Relaxed structures from a DFT study of Cr on Se's site in free-standing monolayer 2H-MoSe2

They can include metastable forms and reference structures, such as a clean host or a free molecule. Learned potentials proposed many of the starting structures, and made any amorphous part.

A slab (CrMo36Se71, net moment 6 μB), relaxed in HSE06:
108
Lattice="19.6876 0 0 -9.8438 17.05 0 0 0 19" pbc="T T F"
Se -0.001 1.909 7.552
Se 3.31 1.897 7.612
Se 16.373 1.894 7.601
Se 1.654 4.742 7.63
Se -1.65 4.752 7.618
Se -8.21 16.1 7.637
Se 8.215 16.099 7.638
Se 6.57 1.898 7.689
Se 9.843 1.897 7.701
Se 13.115 1.897 7.684
Se 4.93 4.739 7.691
Se 8.206 4.739 7.707
Se 11.48 4.74 7.704
Se 14.757 4.741 7.683
Se -3.288 7.58 7.689
Se 0.003 7.582 7.679
Se 3.29 7.575 7.696
Se 6.567 7.58 7.713
Se 9.844 7.582 7.716
Se 13.121 7.582 7.708
Se -4.927 10.42 7.708
Se -1.641 10.419 7.697
Se 1.646 10.417 7.699
Se 4.93 10.418 7.712
Se 8.207 10.421 7.716
Se 11.482 10.422 7.714
Se -6.57 13.261 7.699
Se -3.28 13.256 7.696
Se 0.002 13.257 7.698
Se 3.284 13.254 7.697
Se 6.574 13.261 7.701
Se 9.845 13.262 7.701
Se -4.911 16.095 7.676
Se -1.636 16.101 7.693
Se 1.638 16.1 7.692
Se 4.914 16.094 7.675
Mo 0.005 0.076 9.235
Mo 1.64 2.79 9.209
Mo 18.038 2.802 9.193
Mo 3.264 0.015 9.291
Mo 6.561 0.002 9.335
Mo 9.845 -0.001 9.346
Mo 13.129 0.003 9.332
Mo 16.427 0.015 9.288
Mo 4.908 2.834 9.324
Mo 11.488 2.841 9.349
Mo 14.779 2.835 9.315
Mo -3.274 5.668 9.317
Mo 0.001 5.656 9.292
Mo 3.275 5.664 9.327
Mo 13.126 5.681 9.349
Mo -1.639 8.515 9.337
Mo 1.642 8.515 9.341
Mo 0.002 11.361 9.348
Mo -8.213 14.234 9.337
Mo -4.925 14.211 9.339
Mo -1.641 14.208 9.345
Mo 1.644 14.208 9.345
Mo 4.928 14.211 9.339
Mo 8.217 14.235 9.338
Mo 8.2 2.841 9.351
Mo 6.562 5.68 9.355
Mo 9.844 5.683 9.361
Mo -4.919 8.521 9.354
Mo 4.921 8.519 9.359
Mo 8.204 8.528 9.367
Mo 11.486 8.528 9.365
Mo -6.566 11.375 9.359
Mo -3.28 11.365 9.351
Mo 3.284 11.365 9.353
Mo 6.569 11.375 9.362
Mo 9.845 11.376 9.363
Se 16.48 1.886 10.945
Se -1.602 4.641 10.922
Se 1.597 4.638 10.928
Se -8.238 16.2 10.947
Se 8.243 16.204 10.945
Se 3.208 1.88 10.954
Se 6.541 1.892 10.987
Se 9.846 1.891 10.998
Se 13.149 1.894 10.983
Se 4.906 4.721 10.985
Se 8.2 4.73 11.007
Se 11.492 4.731 11.004
Se 14.784 4.722 10.976
Se 0 7.538 10.969
Se -3.267 7.55 10.987
Se 3.268 7.55 10.993
Se 6.558 7.572 11.011
Se 9.846 7.577 11.015
Se 13.133 7.572 11.006
Se -4.919 10.419 11.003
Se -1.638 10.407 10.994
Se 1.64 10.407 10.997
Se 4.922 10.42 11.006
Se 8.205 10.428 11.015
Se 11.487 10.427 11.013
Se -6.572 13.288 10.994
Se -3.285 13.266 10.994
Se 0.002 13.26 10.994
Se 3.288 13.267 10.996
Se 6.575 13.29 10.996
Se 9.846 13.289 10.998
Se -4.946 16.119 10.965
Se -1.646 16.105 10.991
Se 1.65 16.106 10.99
Se 4.949 16.121 10.963
Cr -0.001 1.825 11.448

A slab (CrMo36Se71, charge +2, net moment 4 μB), relaxed in HSE06:
108
Lattice="19.6876 0 0 -9.8438 17.05 0 0 0 19" pbc="T T F"
Se -0.001 1.894 7.536
Se 3.28 1.915 7.619
Se 16.41 1.911 7.615
Se -1.655 4.726 7.617
Se 1.657 4.723 7.618
Se -8.219 16.093 7.619
Se 8.221 16.096 7.615
Se 6.561 1.903 7.682
Se 9.842 1.901 7.692
Se 13.129 1.907 7.679
Se 4.924 4.738 7.68
Se 8.205 4.741 7.696
Se 11.484 4.737 7.695
Se 14.759 4.738 7.681
Se -3.287 7.568 7.679
Se -0.002 7.576 7.664
Se 3.29 7.571 7.682
Se 6.568 7.575 7.696
Se 9.842 7.577 7.701
Se 13.123 7.579 7.696
Se -4.931 10.415 7.691
Se -1.643 10.418 7.681
Se 1.646 10.415 7.679
Se 4.926 10.416 7.692
Se 8.207 10.418 7.695
Se 11.484 10.415 7.696
Se -6.572 13.26 7.68
Se -3.285 13.257 7.681
Se -0.002 13.261 7.681
Se 3.286 13.26 7.679
Se 6.575 13.256 7.68
Se 9.842 13.256 7.68
Se -4.925 16.103 7.663
Se -1.64 16.11 7.68
Se 1.642 16.105 7.68
Se 4.922 16.104 7.666
Mo 0 0.064 9.22
Mo -1.586 2.809 9.219
Mo 1.581 2.808 9.223
Mo 3.244 0.024 9.279
Mo 6.549 0.003 9.325
Mo 9.847 0.002 9.336
Mo 13.133 0.012 9.325
Mo 16.448 0.022 9.278
Mo 4.899 2.843 9.322
Mo 8.195 2.846 9.344
Mo 11.492 2.841 9.344
Mo 14.795 2.839 9.321
Mo 0.004 5.638 9.279
Mo -3.27 5.66 9.321
Mo 3.268 5.661 9.322
Mo 6.555 5.678 9.346
Mo 13.127 5.683 9.346
Mo -4.915 8.517 9.344
Mo -1.644 8.512 9.325
Mo 1.639 8.511 9.325
Mo 4.924 8.517 9.344
Mo -6.568 11.375 9.344
Mo -3.287 11.362 9.336
Mo 0.005 11.361 9.331
Mo 3.281 11.368 9.336
Mo 6.567 11.37 9.344
Mo 9.846 11.371 9.346
Mo -4.932 14.215 9.325
Mo -1.646 14.214 9.331
Mo 1.644 14.208 9.331
Mo 4.936 14.211 9.325
Mo 8.215 14.234 9.321
Mo 11.47 14.226 9.322
Mo 9.847 5.682 9.352
Mo 8.202 8.528 9.352
Mo 11.483 8.522 9.352
Se 3.185 1.89 10.935
Se 16.506 1.887 10.935
Se -1.586 4.655 10.933
Se 1.588 4.653 10.936
Se -8.246 16.188 10.933
Se 8.248 16.191 10.936
Se 6.537 1.892 10.982
Se 9.842 1.893 10.992
Se 13.154 1.896 10.983
Se 4.903 4.726 10.986
Se 8.199 4.734 11.001
Se 11.492 4.73 11.001
Se 14.781 4.726 10.983
Se -0.002 7.535 10.954
Se -3.266 7.552 10.984
Se 3.269 7.556 10.981
Se 6.558 7.573 11.001
Se 9.842 7.577 11.006
Se 13.132 7.576 11.001
Se -4.923 10.419 10.993
Se -1.638 10.41 10.98
Se 1.641 10.406 10.982
Se 4.918 10.42 10.991
Se 8.204 10.428 11.002
Se 11.486 10.424 11.001
Se -6.575 13.286 10.983
Se -3.289 13.266 10.981
Se -0.002 13.261 10.98
Se 3.291 13.27 10.982
Se 6.578 13.283 10.982
Se 9.841 13.28 10.984
Se -4.96 16.123 10.956
Se -1.65 16.109 10.982
Se 1.653 16.104 10.981
Se 4.958 16.124 10.951
Cr 0.002 1.889 11.464

A slab (CrMo36Se71, charge -1, net moment 3 μB), relaxed in r2SCAN+rVV10:
108
Lattice="19.822 0 0 -9.911 17.1663 0 0 0 19" pbc="T T F"
Se 0.001 1.907 7.731
Se 3.341 1.891 7.778
Se 16.482 1.891 7.778
Se -1.656 4.807 7.778
Se 1.656 4.808 7.778
Se 0 7.655 7.847
Se -8.227 16.188 7.778
Se -4.933 16.199 7.847
Se 4.933 16.199 7.846
Se 8.227 16.188 7.778
Se 6.617 1.907 7.866
Se 9.911 1.907 7.884
Se 13.205 1.907 7.865
Se 4.958 4.769 7.86
Se 8.261 4.768 7.885
Se 11.561 4.768 7.885
Se 14.864 4.769 7.86
Se -3.309 7.637 7.865
Se 3.309 7.637 7.865
Se 6.608 7.63 7.885
Se 9.911 7.629 7.893
Se 13.214 7.63 7.885
Se -4.956 10.49 7.884
Se -1.653 10.498 7.874
Se 1.653 10.498 7.874
Se 4.956 10.49 7.884
Se 8.258 10.489 7.885
Se 11.564 10.489 7.886
Se -6.603 13.343 7.866
Se -3.297 13.346 7.874
Se 3.297 13.346 7.874
Se 6.602 13.342 7.865
Se 9.911 13.348 7.86
Se 0 13.351 7.879
Se -1.644 16.209 7.874
Se 1.644 16.209 7.874
Mo 0 0.001 9.37
Mo -1.649 2.859 9.37
Mo 1.651 2.859 9.37
Mo 3.301 0.001 9.463
Mo 16.521 0.001 9.463
Mo 4.939 2.851 9.497
Mo 8.255 2.858 9.538
Mo 11.568 2.858 9.538
Mo 14.884 2.851 9.497
Mo -3.287 5.711 9.497
Mo 0 5.719 9.463
Mo 3.287 5.712 9.497
Mo 6.601 5.718 9.534
Mo 9.911 5.719 9.546
Mo 13.221 5.718 9.534
Mo -4.951 8.58 9.538
Mo -1.651 8.584 9.52
Mo 1.651 8.584 9.52
Mo 4.951 8.58 9.538
Mo 8.257 8.584 9.546
Mo 11.565 8.584 9.546
Mo -6.607 11.449 9.538
Mo -3.302 11.445 9.537
Mo 0 11.444 9.534
Mo 3.301 11.445 9.537
Mo 6.607 11.449 9.538
Mo 9.911 11.451 9.534
Mo -8.259 14.324 9.497
Mo -4.954 14.305 9.52
Mo -1.652 14.305 9.535
Mo 1.652 14.305 9.534
Mo 4.953 14.304 9.519
Mo 8.259 14.324 9.497
Mo -3.303 17.164 9.52
Mo 0 17.163 9.537
Mo 3.303 17.164 9.519
Se 3.204 1.901 11.114
Se 16.619 1.901 11.113
Se -1.597 4.684 11.114
Se 1.597 4.684 11.113
Se -8.305 16.302 11.114
Se 8.304 16.301 11.113
Se 6.576 1.905 11.176
Se 9.911 1.905 11.194
Se 13.246 1.905 11.175
Se 4.926 4.751 11.163
Se 8.249 4.763 11.196
Se 11.573 4.763 11.196
Se 14.896 4.75 11.163
Se -3.286 7.602 11.175
Se 0 7.6 11.154
Se 3.287 7.603 11.175
Se 6.598 7.623 11.196
Se 9.911 7.629 11.202
Se 13.224 7.623 11.196
Se -4.954 10.491 11.194
Se -1.65 10.482 11.189
Se 1.65 10.482 11.188
Se 4.953 10.491 11.193
Se 8.26 10.501 11.196
Se 11.562 10.501 11.196
Se -6.622 13.379 11.176
Se -3.31 13.356 11.189
Se 0 13.351 11.191
Se 3.31 13.356 11.188
Se 6.621 13.379 11.175
Se 9.911 13.386 11.163
Se -4.98 16.226 11.155
Se -1.66 16.215 11.189
Se 1.66 16.214 11.188
Se 4.98 16.226 11.154
Cr 0.003 1.906 11.269

A slab (CrMo36Se71, charge -1, net moment 5 μB), relaxed in r2SCAN+rVV10:
108
Lattice="19.822 0 0 -9.911 17.1663 0 0 0 19" pbc="T T F"
Se 0.003 1.907 7.659
Se 3.335 1.898 7.715
Se 16.496 1.897 7.714
Se -1.654 4.79 7.716
Se 1.66 4.818 7.703
Se -8.238 16.192 7.717
Se 8.221 16.181 7.704
Se 6.617 1.907 7.794
Se 9.912 1.909 7.814
Se 13.209 1.908 7.795
Se 4.962 4.772 7.791
Se 8.262 4.769 7.816
Se 11.563 4.769 7.816
Se 14.867 4.768 7.793
Se -3.307 7.633 7.796
Se 3.312 7.641 7.795
Se 6.611 7.632 7.815
Se 9.912 7.629 7.824
Se 13.215 7.629 7.817
Se 0 7.656 7.776
Se -4.957 10.489 7.815
Se -1.655 10.499 7.804
Se 1.652 10.5 7.801
Se 4.956 10.49 7.813
Se 8.259 10.487 7.815
Se 11.564 10.488 7.817
Se -6.603 13.344 7.795
Se -3.301 13.349 7.805
Se 3.295 13.346 7.801
Se 6.602 13.339 7.795
Se 9.911 13.345 7.792
Se -0.003 13.353 7.807
Se -4.942 16.205 7.781
Se -1.649 16.211 7.805
Se 1.642 16.211 7.803
Se 4.932 16.199 7.775
Mo -1.632 2.845 9.304
Mo 1.644 2.888 9.297
Mo 9.881 17.164 9.299
Mo 3.288 0.01 9.4
Mo 13.214 -0.001 9.448
Mo 14.888 2.849 9.429
Mo 4.944 2.852 9.424
Mo -3.283 5.708 9.429
Mo 0.013 5.718 9.394
Mo 3.288 5.717 9.43
Mo -1.651 8.583 9.449
Mo 1.651 8.588 9.447
Mo -8.258 14.321 9.426
Mo 4.95 14.304 9.447
Mo 8.256 14.322 9.43
Mo 6.616 17.157 9.393
Mo 6.605 0.002 9.451
Mo 8.254 2.858 9.468
Mo 11.57 2.858 9.468
Mo 6.603 5.721 9.464
Mo 9.913 5.72 9.477
Mo 13.224 5.717 9.466
Mo -4.949 8.578 9.468
Mo 4.953 8.582 9.467
Mo 8.258 8.584 9.477
Mo 11.566 8.583 9.477
Mo -3.303 11.447 9.466
Mo -0.001 11.445 9.462
Mo 3.3 11.446 9.464
Mo 6.607 11.447 9.467
Mo 9.91 11.449 9.464
Mo -6.608 11.45 9.469
Mo -4.958 14.306 9.451
Mo -1.653 14.306 9.464
Mo 1.65 14.305 9.462
Mo -0.002 17.165 9.466
Se 16.624 1.895 11.041
Se -1.589 4.679 11.039
Se 3.19 1.911 11.055
Se 6.576 1.907 11.108
Se 9.912 1.905 11.123
Se 13.248 1.904 11.106
Se 1.602 4.701 11.051
Se 14.901 4.748 11.096
Se 4.928 4.751 11.091
Se 8.25 4.764 11.126
Se 11.575 4.762 11.127
Se -3.284 7.601 11.106
Se 0.002 7.603 11.083
Se 3.287 7.61 11.105
Se 6.599 7.624 11.127
Se 9.912 7.629 11.133
Se 13.226 7.622 11.127
Se -4.953 10.491 11.123
Se -1.651 10.483 11.117
Se 1.649 10.484 11.117
Se 4.953 10.492 11.122
Se 8.259 10.501 11.127
Se 11.562 10.501 11.126
Se -6.623 13.38 11.108
Se -3.312 13.359 11.118
Se -0.001 13.352 11.12
Se 3.308 13.357 11.116
Se 6.616 13.376 11.105
Se 9.912 13.384 11.093
Se -4.985 16.23 11.084
Se -1.662 16.216 11.118
Se 1.659 16.215 11.116
Se 4.978 16.224 11.082
Se -8.321 16.313 11.055
Se 8.291 16.29 11.051
Cr 0.287 1.751 11.341

A slab (CrMo36Se71, charge -1, net moment 3 μB), relaxed in HSE06:
108
Lattice="19.6876 0 0 -9.8438 17.05 0 0 0 19" pbc="T T F"
Se 0.001 1.894 7.698
Se 3.318 1.88 7.738
Se 16.372 1.88 7.737
Se -1.646 4.774 7.737
Se 1.646 4.775 7.738
Se -8.172 16.079 7.738
Se 8.173 16.078 7.737
Se 6.573 1.895 7.819
Se 9.844 1.895 7.836
Se 13.116 1.894 7.818
Se 4.926 4.738 7.816
Se 8.205 4.736 7.838
Se 11.482 4.736 7.837
Se 14.762 4.738 7.814
Se -3.286 7.586 7.818
Se 0 7.602 7.802
Se 3.287 7.586 7.819
Se 6.564 7.579 7.838
Se 9.844 7.578 7.845
Se 13.124 7.58 7.837
Se -4.922 10.419 7.836
Se -1.642 10.427 7.826
Se 1.642 10.427 7.826
Se 4.923 10.419 7.836
Se 8.203 10.418 7.838
Se 11.485 10.418 7.838
Se -6.557 13.252 7.819
Se -3.275 13.256 7.826
Se 0 13.261 7.83
Se 3.275 13.256 7.826
Se 6.558 13.252 7.819
Se 9.844 13.257 7.816
Se -4.901 16.091 7.802
Se -1.633 16.1 7.826
Se 1.633 16.1 7.825
Se 4.901 16.09 7.801
Mo -1.643 2.843 9.325
Mo 1.645 2.844 9.325
Mo 9.844 17.045 9.324
Mo 3.281 0.001 9.415
Mo 16.407 0 9.414
Mo 4.909 2.833 9.446
Mo 14.779 2.833 9.444
Mo -3.268 5.676 9.445
Mo 0 5.683 9.414
Mo 3.268 5.676 9.446
Mo -8.202 14.223 9.446
Mo 8.202 14.224 9.446
Mo 8.2 2.839 9.483
Mo 11.489 2.839 9.482
Mo 6.558 5.68 9.481
Mo 9.844 5.681 9.491
Mo 13.13 5.681 9.479
Mo -4.918 8.523 9.482
Mo -1.64 8.528 9.465
Mo 1.64 8.527 9.466
Mo 4.918 8.523 9.483
Mo 8.202 8.526 9.491
Mo 11.486 8.526 9.491
Mo -6.562 11.371 9.483
Mo -3.279 11.368 9.481
Mo 0 11.367 9.479
Mo 3.279 11.368 9.481
Mo 6.562 11.371 9.483
Mo 9.844 11.372 9.48
Mo -4.919 14.207 9.466
Mo -1.64 14.208 9.479
Mo 1.641 14.208 9.478
Mo 4.92 14.207 9.465
Mo -3.279 17.048 9.466
Mo 0 17.047 9.481
Mo 3.279 17.048 9.465
Se 3.194 1.889 11.059
Se 6.536 1.892 11.115
Se 9.845 1.892 11.131
Se 13.153 1.892 11.114
Se 16.493 1.888 11.058
Se -1.593 4.664 11.058
Se 1.592 4.664 11.058
Se 4.896 4.721 11.104
Se 8.195 4.731 11.134
Se 11.494 4.731 11.133
Se 14.792 4.721 11.103
Se -3.266 7.555 11.114
Se 0 7.553 11.095
Se 3.266 7.555 11.115
Se 6.554 7.572 11.134
Se 9.844 7.578 11.14
Se 13.134 7.572 11.134
Se -4.919 10.42 11.131
Se -1.639 10.412 11.126
Se 1.639 10.412 11.126
Se 4.92 10.421 11.131
Se 8.204 10.429 11.134
Se 11.484 10.429 11.134
Se -6.574 13.285 11.115
Se -3.286 13.266 11.126
Se 0 13.261 11.128
Se 3.287 13.266 11.126
Se 6.574 13.286 11.115
Se 9.844 13.292 11.104
Se -4.943 16.115 11.095
Se -1.647 16.105 11.126
Se 1.648 16.105 11.126
Se 4.943 16.115 11.094
Se -8.242 16.181 11.059
Se 8.241 16.181 11.058
Cr 0.004 1.893 11.302

A slab (CrMo36Se71, charge -1, net moment 5 μB), relaxed in HSE06:
108
Lattice="19.6876 0 0 -9.8438 17.05 0 0 0 19" pbc="T T F"
Se 0.002 1.894 7.635
Se 3.306 1.885 7.682
Se 6.568 1.894 7.743
Se 13.118 1.893 7.734
Se 16.38 1.878 7.658
Se 4.926 4.739 7.744
Se 14.767 4.735 7.732
Se -1.64 4.767 7.659
Se 1.654 4.774 7.67
Se -3.283 7.584 7.735
Se 0.004 7.598 7.725
Se 3.29 7.584 7.744
Se -1.641 10.426 7.744
Se 1.643 10.426 7.744
Se -6.56 13.256 7.743
Se -3.279 13.259 7.747
Se -0.001 13.261 7.748
Se 3.277 13.255 7.744
Se 6.562 13.251 7.743
Se 9.844 13.256 7.743
Se -8.183 16.087 7.682
Se -4.91 16.096 7.731
Se -1.638 16.101 7.747
Se 1.634 16.1 7.743
Se 4.906 16.089 7.724
Se 8.178 16.073 7.67
Se 9.843 1.895 7.754
Se 8.204 4.736 7.758
Se 11.484 4.735 7.753
Se 6.565 7.579 7.759
Se 9.845 7.577 7.763
Se 13.126 7.578 7.753
Se -4.923 10.42 7.754
Se 4.925 10.418 7.757
Se 8.204 10.417 7.759
Se 11.486 10.419 7.758
Mo -1.643 2.842 9.242
Mo 1.632 2.865 9.268
Mo 0.015 5.679 9.342
Mo 6.574 17.039 9.341
Mo 9.819 17.047 9.268
Mo 3.276 0.003 9.354
Mo 6.563 -0.001 9.391
Mo 4.913 2.835 9.375
Mo 8.2 2.838 9.403
Mo 11.491 2.838 9.398
Mo 14.782 2.829 9.362
Mo -3.262 5.675 9.363
Mo 3.27 5.679 9.378
Mo 6.561 5.682 9.403
Mo 9.847 5.68 9.408
Mo 13.133 5.679 9.394
Mo -4.916 8.521 9.398
Mo -1.639 8.526 9.384
Mo 1.642 8.53 9.387
Mo 4.921 8.523 9.405
Mo 8.203 8.525 9.411
Mo 11.489 8.524 9.408
Mo -6.561 11.371 9.403
Mo -3.279 11.368 9.399
Mo 0.001 11.367 9.396
Mo 3.279 11.368 9.4
Mo 6.564 11.369 9.405
Mo 9.844 11.369 9.403
Mo -8.202 14.219 9.375
Mo -4.921 14.208 9.391
Mo -1.641 14.208 9.398
Mo 1.641 14.207 9.396
Mo 4.918 14.205 9.386
Mo 8.202 14.221 9.378
Mo 0 17.047 9.398
Mo 3.281 17.048 9.383
Se 3.192 1.895 10.997
Se 6.54 1.892 11.041
Se 9.848 1.891 11.048
Se 13.154 1.892 11.031
Se 16.495 1.887 10.976
Se -1.59 4.661 10.977
Se 1.596 4.68 11.001
Se 4.902 4.723 11.032
Se 11.497 4.73 11.049
Se 14.796 4.718 11.019
Se -3.265 7.553 11.032
Se 0.001 7.556 11.016
Se 3.268 7.563 11.04
Se 13.137 7.569 11.05
Se -4.918 10.418 11.049
Se -1.638 10.412 11.043
Se 1.639 10.415 11.045
Se -6.572 13.282 11.041
Se -3.285 13.264 11.046
Se 0.001 13.261 11.046
Se 3.284 13.265 11.045
Se 6.569 13.28 11.04
Se 9.845 13.285 11.031
Se -4.94 16.113 11.024
Se -1.645 16.104 11.046
Se 1.648 16.104 11.042
Se 4.941 16.113 11.015
Se -8.248 16.18 10.998
Se 8.229 16.17 11.001
Se 8.199 4.731 11.054
Se 6.558 7.574 11.057
Se 9.848 7.576 11.058
Se 4.92 10.421 11.052
Se 8.204 10.426 11.057
Se 11.487 10.425 11.054
Cr 0.193 1.787 11.365

A slab (CrMo36Se71, charge -2, net moment 4 μB), relaxed in r2SCAN+rVV10:
108
Lattice="19.822 0 0 -9.911 17.1663 0 0 0 19" pbc="T T F"
Se 0 1.904 7.741
Se 3.345 1.894 7.785
Se 16.477 1.894 7.785
Se -1.654 4.808 7.791
Se 1.654 4.807 7.792
Se -8.218 16.188 7.786
Se 8.218 16.187 7.785
Se 6.619 1.907 7.882
Se 9.911 1.909 7.902
Se 13.203 1.907 7.882
Se 4.96 4.768 7.879
Se 8.262 4.769 7.905
Se 11.56 4.769 7.905
Se 14.862 4.768 7.878
Se -3.31 7.635 7.884
Se 3.31 7.635 7.884
Se 6.61 7.632 7.905
Se 9.911 7.631 7.913
Se 13.213 7.632 7.905
Se 0 7.656 7.861
Se -4.956 10.489 7.904
Se -1.654 10.497 7.894
Se 1.654 10.497 7.894
Se 4.956 10.489 7.904
Se 8.26 10.492 7.906
Se 11.562 10.492 7.906
Se -6.6 13.344 7.882
Se -3.297 13.346 7.892
Se 0 13.349 7.898
Se 3.298 13.346 7.892
Se 6.6 13.343 7.882
Se 9.911 13.351 7.874
Se -4.929 16.198 7.859
Se -1.642 16.209 7.893
Se 1.642 16.209 7.893
Se 4.929 16.198 7.859
Mo 1.657 2.855 9.378
Mo 18.165 2.856 9.377
Mo 9.91 17.158 9.37
Mo 3.308 0.011 9.473
Mo 16.515 0.011 9.472
Mo 4.938 2.844 9.509
Mo 14.884 2.844 9.509
Mo -3.283 5.707 9.512
Mo 0 5.722 9.476
Mo 3.283 5.707 9.512
Mo 6.602 5.72 9.55
Mo 13.22 5.719 9.55
Mo -1.649 8.581 9.535
Mo 1.649 8.581 9.535
Mo -8.259 14.326 9.509
Mo -4.952 14.307 9.534
Mo 4.952 14.307 9.534
Mo 8.259 14.326 9.509
Mo -3.304 17.164 9.534
Mo 3.304 17.164 9.534
Mo 9.911 0.001 9.553
Mo 8.256 2.858 9.555
Mo 11.567 2.858 9.555
Mo 9.911 5.721 9.564
Mo -4.951 8.578 9.555
Mo 4.952 8.578 9.555
Mo 8.257 8.587 9.564
Mo 11.565 8.587 9.564
Mo -3.302 11.449 9.554
Mo 0 11.441 9.551
Mo 3.302 11.449 9.554
Mo -6.607 11.451 9.554
Mo 6.607 11.451 9.554
Mo 9.911 11.461 9.55
Mo -1.653 14.302 9.551
Mo 1.653 14.302 9.551
Se 3.2 1.903 11.128
Se 16.623 1.903 11.127
Se -1.595 4.679 11.121
Se 1.595 4.678 11.121
Se -8.303 16.311 11.121
Se 8.303 16.31 11.121
Se 6.576 1.904 11.19
Se 9.911 1.905 11.209
Se 13.247 1.904 11.189
Se 4.924 4.746 11.173
Se 14.898 4.745 11.173
Se 8.249 4.764 11.211
Se 11.573 4.764 11.211
Se -3.286 7.6 11.189
Se 0 7.598 11.169
Se 3.286 7.6 11.189
Se 6.598 7.623 11.211
Se 9.911 7.631 11.218
Se 13.224 7.623 11.211
Se -4.954 10.49 11.208
Se -1.651 10.48 11.202
Se 1.651 10.48 11.202
Se 4.954 10.49 11.208
Se 8.262 10.506 11.211
Se 11.56 10.506 11.211
Se 0 13.349 11.205
Se -6.622 13.384 11.188
Se -3.311 13.359 11.203
Se 3.312 13.359 11.203
Se 6.622 13.383 11.188
Se 9.911 13.395 11.176
Se -4.981 16.228 11.167
Se -1.66 16.216 11.202
Se 1.66 16.216 11.202
Se 4.981 16.228 11.167
Cr -0.001 1.876 11.259

A slab (CrMo36Se71, charge -2, net moment 4 μB), relaxed in r2SCAN+rVV10:
108
Lattice="19.822 0 0 -9.911 17.1663 0 0 0 19" pbc="T T F"
Se 0 1.905 7.741
Se 3.345 1.894 7.784
Se 16.479 1.894 7.784
Se -1.653 4.808 7.791
Se 1.654 4.807 7.791
Se -8.219 16.189 7.786
Se 8.219 16.187 7.784
Se 6.619 1.907 7.881
Se 9.912 1.909 7.9
Se 13.204 1.907 7.88
Se 4.96 4.769 7.878
Se 8.263 4.769 7.903
Se 11.561 4.769 7.903
Se 14.863 4.768 7.877
Se -3.309 7.635 7.882
Se 3.31 7.635 7.882
Se 6.61 7.633 7.903
Se 9.912 7.631 7.912
Se 13.213 7.632 7.904
Se 0 7.656 7.86
Se -4.956 10.489 7.903
Se -1.653 10.497 7.893
Se 1.654 10.498 7.892
Se 4.956 10.488 7.902
Se 8.26 10.492 7.904
Se 11.563 10.492 7.905
Se -6.6 13.344 7.881
Se -3.297 13.346 7.891
Se 0 13.349 7.897
Se 3.298 13.346 7.89
Se 6.601 13.343 7.88
Se 9.912 13.351 7.873
Se -4.929 16.198 7.858
Se -1.642 16.209 7.891
Se 1.643 16.209 7.891
Se 4.929 16.198 7.857
Mo 1.658 2.855 9.376
Mo 18.167 2.857 9.377
Mo 9.909 17.159 9.371
Mo 3.309 0.012 9.472
Mo 6.607 -0.002 9.532
Mo 16.516 0.009 9.471
Mo 4.938 2.845 9.508
Mo 14.885 2.844 9.508
Mo -3.283 5.708 9.511
Mo 0 5.722 9.475
Mo 3.283 5.707 9.511
Mo 6.603 5.72 9.548
Mo 13.221 5.72 9.548
Mo -1.649 8.581 9.534
Mo 1.65 8.581 9.534
Mo 0 11.441 9.55
Mo 9.911 11.461 9.549
Mo -8.26 14.326 9.509
Mo -4.952 14.308 9.533
Mo -1.652 14.303 9.549
Mo 1.653 14.303 9.549
Mo 4.953 14.307 9.532
Mo 8.259 14.325 9.508
Mo 3.304 17.165 9.532
Mo 9.912 0.001 9.551
Mo 8.256 2.858 9.553
Mo 11.568 2.858 9.553
Mo 9.912 5.721 9.562
Mo -4.951 8.578 9.554
Mo 4.952 8.578 9.553
Mo 8.258 8.587 9.563
Mo 11.565 8.587 9.563
Mo -3.302 11.448 9.553
Mo 3.303 11.448 9.552
Mo -6.607 11.451 9.553
Mo 6.607 11.451 9.553
Se 3.201 1.904 11.126
Se 16.624 1.902 11.125
Se -1.594 4.68 11.121
Se 1.595 4.678 11.12
Se -8.304 16.313 11.12
Se 8.303 16.309 11.12
Se 6.577 1.905 11.188
Se 9.912 1.906 11.207
Se 13.248 1.904 11.188
Se 4.925 4.746 11.172
Se 14.898 4.745 11.172
Se 8.25 4.764 11.209
Se 11.574 4.764 11.209
Se -3.285 7.6 11.188
Se 0.001 7.598 11.167
Se 3.286 7.6 11.188
Se 6.599 7.623 11.21
Se 9.912 7.631 11.216
Se 13.224 7.623 11.21
Se -4.953 10.49 11.207
Se -1.65 10.48 11.201
Se 1.652 10.481 11.2
Se 4.954 10.49 11.207
Se 8.262 10.506 11.209
Se 11.561 10.506 11.209
Se 0 13.35 11.204
Se -6.621 13.384 11.187
Se -3.311 13.358 11.202
Se 3.312 13.358 11.201
Se 6.621 13.383 11.186
Se 9.911 13.394 11.175
Se -4.98 16.228 11.166
Se -1.659 16.216 11.2
Se 1.66 16.216 11.2
Se 4.981 16.227 11.165
Cr 0.002 1.881 11.259
